Relaxed structures from a DFT study of an N vacancy near the interface of Si3N4 on the polar faces of GaN

They can include metastable forms and reference structures, such as a clean host or a free molecule. Learned potentials proposed many of the starting structures, and made any amorphous part.

A reaction's end (Ga75H23N145Si50, charge +1), relaxed in HSE06:
293
Lattice="11.4786 0 0 -0.4415 11.4701 0 -0.2932 -0.2245 23.9293" pbc="T T T"
H 7.296 10.312 0.019
N 10.169 1.219 0.399
N 0.072 6.615 0.532
N 0.78 3.508 0.736
N 9.218 4.425 0.677
N 1.745 0.472 0.776
N 7.037 1.978 0.81
N 6.21 5.023 0.78
N 3.099 5.78 0.844
N 2.205 8.864 0.824
N 10.586 9.651 0.773
N 4.335 11.088 0.796
N 3.983 2.732 0.917
N 8.357 7.387 0.93
N 5.299 8.085 0.904
N 7.445 10.41 1.009
Ga 0.422 1.654 1.343
Ga 8.774 2.508 1.259
Ga 9.257 10.964 1.319
Ga 2.633 4.077 1.407
Ga 10.994 4.875 1.409
Ga 4.792 6.269 1.42
Ga 1.828 7.033 1.357
Ga 10.184 7.857 1.354
Ga 0.894 10.212 1.361
Ga 6.565 0.284 1.459
Ga 3.427 0.92 1.459
Ga 5.803 3.218 1.48
Ga 7.908 5.601 1.487
Ga 3.953 9.338 1.508
Ga 7.03 8.624 1.568
N 0.384 1.737 3.31
N 8.835 2.511 3.267
N 11.01 4.827 3.316
N 1.726 7.094 3.336
N 10.148 7.854 3.308
N 0.852 10.141 3.334
N 9.251 10.942 3.291
N 6.565 0.206 3.405
N 3.504 0.954 3.402
N 5.711 3.279 3.411
N 2.595 4.001 3.362
N 7.922 5.564 3.395
N 4.847 6.319 3.384
N 3.941 9.369 3.419
N 7.035 8.618 3.467
Ga 1.716 0.457 3.991
Ga 10.124 1.238 3.992
Ga 7.055 1.997 3.983
Ga 3.934 2.746 4.017
Ga 0.842 3.504 3.985
Ga 9.25 4.272 3.987
Ga 6.144 5.051 4.043
Ga 3.052 5.803 3.971
Ga -0.014 6.603 4.009
Ga 8.391 7.351 4.028
Ga 2.15 8.869 4.015
Ga 10.571 9.657 3.97
Ga 7.485 10.432 4.013
Ga 5.259 8.086 4.064
Ga 4.374 11.164 4.061
N 10.119 1.225 5.95
N 7.036 1.988 5.942
N 0.835 3.509 5.938
N 9.243 4.276 5.932
N 3.044 5.804 5.934
N 10.556 9.651 5.926
N 1.711 0.461 5.955
N 3.926 2.748 5.967
N 6.143 5.042 5.974
N -0.042 6.582 5.951
N 8.37 7.351 5.962
N 5.25 8.098 5.993
N 2.15 8.878 5.96
N 7.479 10.417 5.96
N 4.367 11.163 5.999
Ga 6.583 0.209 6.606
Ga 3.47 0.971 6.618
Ga 0.403 1.734 6.622
Ga 8.791 2.494 6.591
Ga 5.697 3.248 6.592
Ga 2.6 4.025 6.596
Ga 11.007 4.789 6.588
Ga 7.913 5.558 6.57
Ga 4.803 6.303 6.603
Ga 1.736 7.086 6.587
Ga 10.131 7.881 6.6
Ga 7.026 8.627 6.582
Ga 3.915 9.374 6.61
Ga 0.833 10.154 6.619
Ga 9.24 10.912 6.61
N 8.775 2.496 8.54
N 5.682 3.237 8.541
N 11.009 4.79 8.538
N 7.898 5.566 8.504
N 4.8 6.288 8.546
N 1.731 7.088 8.529
N 10.125 7.905 8.547
N 7.01 8.627 8.522
N 3.905 9.357 8.548
N 6.563 0.193 8.563
N 3.462 0.968 8.572
N 0.404 1.728 8.592
N 2.592 4.019 8.552
N 0.831 10.15 8.587
N 9.229 10.908 8.569
Ga 9.221 4.3 9.128
Ga -0.04 6.601 9.136
Ga 8.349 7.356 9.121
Ga 5.246 8.081 9.141
Ga 10.101 1.227 9.194
Ga 7.006 1.978 9.188
Ga 3.912 2.752 9.213
Ga 0.848 3.514 9.238
Ga 6.142 5.017 9.154
Ga 3.025 5.799 9.198
Ga 2.146 8.858 9.217
Ga 7.457 10.396 9.19
Ga 4.332 11.14 9.174
Ga 1.723 0.443 9.278
Ga 10.561 9.679 9.281
N 8.347 7.376 11.036
N 10.07 1.24 11.134
N 9.205 4.335 11.051
N 6.147 4.98 11.105
N 3.008 5.799 11.144
N -0.057 6.632 11.056
N 5.248 8.04 11.078
N 4.284 11.087 11.111
N 6.997 1.956 11.157
N 3.903 2.756 11.169
N 0.834 3.526 11.233
N 2.148 8.83 11.175
N 7.433 10.39 11.159
N 1.728 0.426 11.261
N 10.559 9.74 11.315
Ga 10.965 4.864 11.647
Ga 6.48 0.151 11.718
Ga 8.778 2.56 11.693
Ga 7.877 5.619 11.707
Ga 4.801 6.242 11.703
Ga 10.093 7.895 11.73
Ga 6.998 8.582 11.704
Ga 3.933 9.275 11.743
Ga 0.36 1.709 11.842
Ga 5.673 3.215 11.774
Ga 1.677 7.049 11.812
Ga 3.501 0.961 11.853
Ga 2.608 4.049 11.918
Ga 9.13 10.997 11.857
Ga 0.932 10.104 11.999
H 3.782 1.125 13.449
H 0.22 1.508 13.386
N 8.932 2.943 13.547
N 6.089 -0.013 13.55
N 10.788 5.191 13.581
N 8.076 5.765 13.625
N 5.005 6.077 13.603
N 9.981 7.81 13.628
N 6.965 8.265 13.596
N 1.386 7.128 13.734
N 4.043 8.662 13.74
N 2.941 4.257 13.802
N 9.002 -0.008 13.939
N 5.563 3.119 13.877
H -0.023 4.53 14.002
N 1.561 9.815 13.961
H 6.531 3.365 14.107
Si 9.145 4.564 14.069
Si 8.385 7.404 14.142
H 4.257 9.596 14.119
Si 5.476 7.589 14.187
Si -0.232 6.828 14.252
H 0.439 2.646 14.442
Si 4.541 4.629 14.36
Si 2.369 8.333 14.476
H 9.301 10.968 14.483
Si 5.571 1.318 14.568
Si 6.938 11.169 14.625
Si 8.811 1.706 14.706
N 0.541 3.382 15.144
N 7.231 1.363 15.285
Si 2.161 3.892 15.265
Si 0.891 10.592 15.255
N 1.508 0.798 15.536
N 9.197 4.318 15.737
N 10.663 10.635 15.666
N 4.629 0.448 15.907
N 10.081 1.826 15.898
N 3.34 2.725 15.866
N 5.662 7.629 15.901
N 8.445 7.844 15.852
N 6.564 10.16 15.933
N -0.403 6.776 16.004
N 4.679 4.815 16.1
Si 10.603 3.447 16.151
N 2.778 8.037 16.173
Si -0.123 0.793 16.263
Si 3.006 1.165 16.306
H 9.043 5.109 16.346
N 1.931 5.239 16.395
Si 7.006 8.566 16.427
Si 9.79 7.572 16.876
Si 4.349 7.915 16.897
N 1.273 10.029 16.905
Si 5.237 10.849 16.911
Si 4.506 3.328 16.989
H 6.361 2.018 17.065
Si 0.478 5.741 17.137
Si 3.416 5.377 17.204
Si -0.382 10.185 17.284
N 4.221 9.561 17.536
N 11.061 4.195 17.598
Si 2.49 9.155 17.601
N 5.646 2.332 17.728
H 6.789 6.06 17.821
N 10.29 8.898 17.92
N -0.182 0.302 17.994
N 2.584 1.33 17.975
N 9.391 6.425 18.073
N 4.02 6.687 18.103
N 7.029 8.731 18.145
N 6.792 0.097 18.178
N 3.465 3.987 18.218
H 1.98 0.605 18.33
H 8.678 2.176 18.545
N 0.593 6.73 18.581
Si 7.911 6.008 18.77
Si 7.299 10.32 18.857
N 9.57 2.201 19.03
Si 2.692 2.704 18.981
Si 10.02 3.884 19.001
Si 5.876 1.263 19.158
Si 10.229 0.653 19.328
N 8.341 4.44 19.3
Si 10.554 6.493 19.356
N 2.079 8.849 19.351
N 8.909 10.625 19.447
Si 10.076 9.275 19.608
Si 6.453 8.099 19.716
Si 4.254 6.254 19.814
Si 1.589 7.251 19.927
N 4.914 -0.053 19.978
N 1.303 2.993 20.057
N 5.423 4.908 20.146
N 10.911 4.945 20.051
N 3.806 2.321 20.197
N 7.487 6.858 20.235
N 6.418 2.483 20.343
N 2.531 5.825 20.272
N 9.895 7.754 20.305
N 4.849 7.899 20.279
N 6.577 9.733 20.305
Si 7.121 4.056 20.408
N 2.071 0.353 20.64
Si 1.098 4.655 20.598
N -0.064 9.884 20.571
Si 1.678 10.059 20.607
Si 4.942 3.375 20.762
Si 4.735 9.729 20.798
Si 3.738 0.759 20.871
Si 0.897 1.543 20.907
N 10.808 0.9 21.045
H -0.459 10.657 21.108
N 0.696 7.321 21.548
Si 8.685 7.366 21.451
H 0.118 8.159 21.499
N 3.1 9.91 21.686
Si 7.208 10.052 21.901
N 8.271 0.249 22.149
N 7.396 4.364 22.133
N 0.738 4.735 22.304
N 8.187 8.734 22.298
N 4.761 3.651 22.442
N 9.565 6.035 22.361
N 5.496 10.089 22.402
H 7.466 0.779 22.495
N 4.127 0.939 22.526
Si 9.686 1.22 22.481
H 0.874 2.046 22.464
N 9.966 3.012 22.469
H 2.438 2.85 22.642
H 5.561 6.188 22.585
Si -0.154 6.207 22.652
Si 8.941 4.436 22.834
Si 0.116 3.337 22.996
Si 5.902 4.8 22.959
Si 4.059 10.809 22.982
Si 3.762 2.478 23.14
H 1.985 8.639 23.735
H 10.213 9.408 23.685
H 8.004 7.316 23.85
H 5.043 7.922 23.817
